Relaxed structures: I4/mmm TiAl3(112) on F-43m ZnS(110)

3 cells of TiAl3(112) on 4 of ZnS(110), with [1-10] along [001]; the film is strained by +0.2% and −0.5% in the plane and +0.2% along its normal. The learned potential PET-MAD placed the film on the substrate, for up to three pairs of terminations. DFT then relaxed up to 6 Å on each side of the interface, with the rest of the substrate held and the rest of the film rigid, and the same atoms of each slab alone.

The interface (54 Al, 40 S, 18 Ti and 40 Zn atoms), relaxed in r2SCAN+rVV10:
152
Lattice="0 5.3705 0 -15.19 0 0 0 0 44.8" pbc="T T F"
S -11.394 4.121 6.962
S -7.597 4.121 6.962
S -3.799 4.121 6.962
S -0.002 4.121 6.962
Zn -13.294 3.067 7.527
Zn -9.497 3.067 7.527
Zn -5.699 3.067 7.527
Zn -1.902 3.067 7.527
Zn -15.188 5.366 8.902
Zn -11.391 5.366 8.902
Zn -7.593 5.366 8.902
Zn -3.796 5.366 8.902
S -13.29 1.343 9.004
S -9.493 1.343 9.004
S -5.695 1.343 9.004
S -1.898 1.343 9.004
Zn -13.29 2.696 10.91
Zn -9.493 2.696 10.91
Zn -5.695 2.696 10.91
Zn -1.898 2.696 10.91
S -11.391 4.047 10.861
S -7.594 4.047 10.861
S -3.796 4.047 10.861
S 0.001 4.047 10.861
Zn -11.393 0 12.78
Zn -7.595 0 12.78
Zn -3.798 0 12.78
Zn 0 0 12.78
S -13.291 1.343 12.78
S -9.494 1.343 12.78
S -5.696 1.343 12.78
S -1.899 1.343 12.78
Zn -13.291 2.685 14.679
Zn -9.494 2.685 14.679
Zn -5.696 2.685 14.679
Zn -1.899 2.685 14.679
S -11.393 4.028 14.679
S -7.595 4.028 14.679
S -3.798 4.028 14.679
S 0 4.028 14.679
Zn -11.393 0 16.578
Zn -7.595 0 16.578
Zn -3.798 0 16.578
Zn 0 0 16.578
S -13.291 1.343 16.578
S -9.494 1.343 16.578
S -5.696 1.343 16.578
S -1.899 1.343 16.578
Zn -13.291 2.685 18.477
Zn -9.494 2.685 18.477
Zn -5.696 2.685 18.477
Zn -1.899 2.685 18.477
S -11.393 4.028 18.477
S -7.595 4.028 18.477
S -3.798 4.028 18.477
S 0 4.028 18.477
Zn -0.019 0.051 20.319
Zn -11.387 0.01 20.367
S -13.287 1.333 20.355
S -5.718 1.336 20.377
S -1.926 1.334 20.364
S -9.502 1.373 20.415
Zn -7.619 5.368 20.395
Zn -3.809 5.363 20.379
S -0.049 3.96 22.102
Zn -13.333 2.68 22.236
Zn -5.726 2.745 22.225
S -3.774 3.961 22.228
Zn -1.898 2.584 22.329
Zn -9.552 2.758 22.303
S -11.461 4.061 22.279
S -7.629 4.077 22.347
S -5.547 1.337 24.081
S -13.53 1.373 24.14
Zn -7.575 0.095 24.246
S -1.863 1.214 24.205
Zn -15.084 4.799 24.164
Zn -3.797 5.119 24.207
S -9.561 1.497 24.269
Zn -11.566 5.27 24.256
Al -10.441 3.146 26.294
Al -5.471 3.123 26.302
Ti -5.35 0.439 26.398
Ti -0.204 0.62 26.366
Al -12.816 1.835 26.401
Al -2.758 1.76 26.391
Al -0.348 3.342 26.351
Ti -10.292 0.452 26.517
Al -7.85 4.433 26.539
Al -2.879 4.472 26.504
Al -12.87 4.56 26.512
Al -7.841 1.746 26.61
Ti -3.882 3.1 28.641
Ti -13.981 3.152 28.634
Al -3.888 0.418 28.719
Al -14.004 0.482 28.701
Al -11.449 1.777 28.744
Al -1.321 1.815 28.67
Ti -8.948 3.11 28.662
Al -11.445 4.463 28.718
Al -6.389 4.456 28.721
Al -1.319 4.495 28.714
Al -8.933 0.428 28.773
Al -6.365 1.772 28.759
Ti -12.54 0.44 30.988
Ti -7.477 0.44 30.988
Ti -2.413 0.44 30.988
Al -15.07 1.784 30.989
Al -10.007 1.784 30.989
Al -4.944 1.784 30.989
Al -12.543 3.126 30.986
Al -7.48 3.126 30.986
Al -2.416 3.126 30.986
Al -15.071 4.469 30.99
Al -10.007 4.469 30.99
Al -4.944 4.469 30.99
Al -11.1 0.441 33.271
Al -6.037 0.441 33.271
Al -0.974 0.441 33.271
Al -13.628 1.784 33.275
Al -8.564 1.784 33.275
Al -3.501 1.784 33.275
Ti -11.097 3.126 33.273
Ti -6.034 3.126 33.273
Ti -0.971 3.126 33.273
Al -13.627 4.47 33.274
Al -8.564 4.47 33.274
Al -3.501 4.47 33.274
Al -14.735 3.127 35.519
Al -9.671 3.127 35.519
Al -4.608 3.127 35.519
Ti -14.701 0.442 35.584
Ti -9.637 0.442 35.584
Ti -4.574 0.442 35.584
Al -12.179 1.785 35.557
Al -7.116 1.785 35.557
Al -2.053 1.785 35.557
Al -12.18 4.47 35.557
Al -7.117 4.47 35.557
Al -2.053 4.47 35.557
Al -10.687 1.818 37.831
Al -5.624 1.818 37.831
Al -0.56 1.818 37.831
Ti -13.287 3.126 37.773
Ti -8.224 3.126 37.773
Ti -3.161 3.126 37.773
Al -10.689 4.435 37.829
Al -5.625 4.435 37.829
Al -0.562 4.435 37.829
Al -13.1 0.441 37.886
Al -8.037 0.441 37.886
Al -2.973 0.441 37.886

The strained slab of I4/mmm TiAl3(112) alone (54 Al and 18 Ti atoms), relaxed in r2SCAN+rVV10:
72
Lattice="0 5.3705 0 -15.19 0 0 0 0 25.6" pbc="T T F"
Al -10.569 3.153 6.994
Al -5.505 3.153 6.994
Al -0.441 3.153 6.994
Al -12.965 1.77 7.091
Al -7.902 1.769 7.091
Al -2.838 1.77 7.091
Al -12.966 4.537 7.09
Al -7.902 4.537 7.091
Al -2.839 4.537 7.091
Ti -10.392 0.468 7.168
Ti -5.328 0.468 7.168
Ti -0.265 0.468 7.167
Ti -14.044 3.152 9.321
Ti -8.981 3.152 9.321
Ti -3.917 3.152 9.321
Al -14.015 0.467 9.399
Al -8.952 0.467 9.399
Al -3.889 0.467 9.399
Al -11.502 1.802 9.365
Al -6.438 1.803 9.365
Al -1.375 1.803 9.365
Al -11.502 4.502 9.364
Al -6.438 4.502 9.365
Al -1.375 4.501 9.364
Ti -12.587 0.466 11.653
Ti -7.524 0.466 11.653
Ti -2.461 0.466 11.653
Al -15.117 1.81 11.654
Al -10.054 1.81 11.654
Al -4.991 1.81 11.654
Al -12.59 3.152 11.651
Al -7.527 3.152 11.651
Al -2.464 3.152 11.651
Al -15.118 4.494 11.655
Al -10.054 4.494 11.655
Al -4.991 4.494 11.655
Al -11.148 0.466 13.936
Al -6.084 0.466 13.936
Al -1.021 0.466 13.936
Al -13.675 1.809 13.94
Al -8.612 1.809 13.94
Al -3.548 1.809 13.94
Ti -11.145 3.151 13.938
Ti -6.081 3.151 13.938
Ti -1.018 3.151 13.938
Al -13.675 4.495 13.939
Al -8.611 4.495 13.939
Al -3.548 4.495 13.939
Ti -14.748 0.467 16.249
Ti -9.684 0.467 16.249
Ti -4.621 0.467 16.249
Al -12.226 1.811 16.221
Al -7.163 1.811 16.221
Al -2.1 1.811 16.221
Al -14.782 3.153 16.183
Al -9.719 3.153 16.183
Al -4.655 3.153 16.183
Al -12.227 4.495 16.222
Al -7.164 4.495 16.222
Al -2.1 4.495 16.222
Ti -13.334 3.151 18.438
Ti -8.271 3.151 18.438
Ti -3.208 3.151 18.438
Al -10.734 1.843 18.495
Al -5.671 1.843 18.495
Al -0.608 1.843 18.495
Al -10.736 4.461 18.494
Al -5.672 4.461 18.494
Al -0.609 4.461 18.494
Al -13.147 0.466 18.551
Al -8.084 0.466 18.551
Al -3.021 0.466 18.551
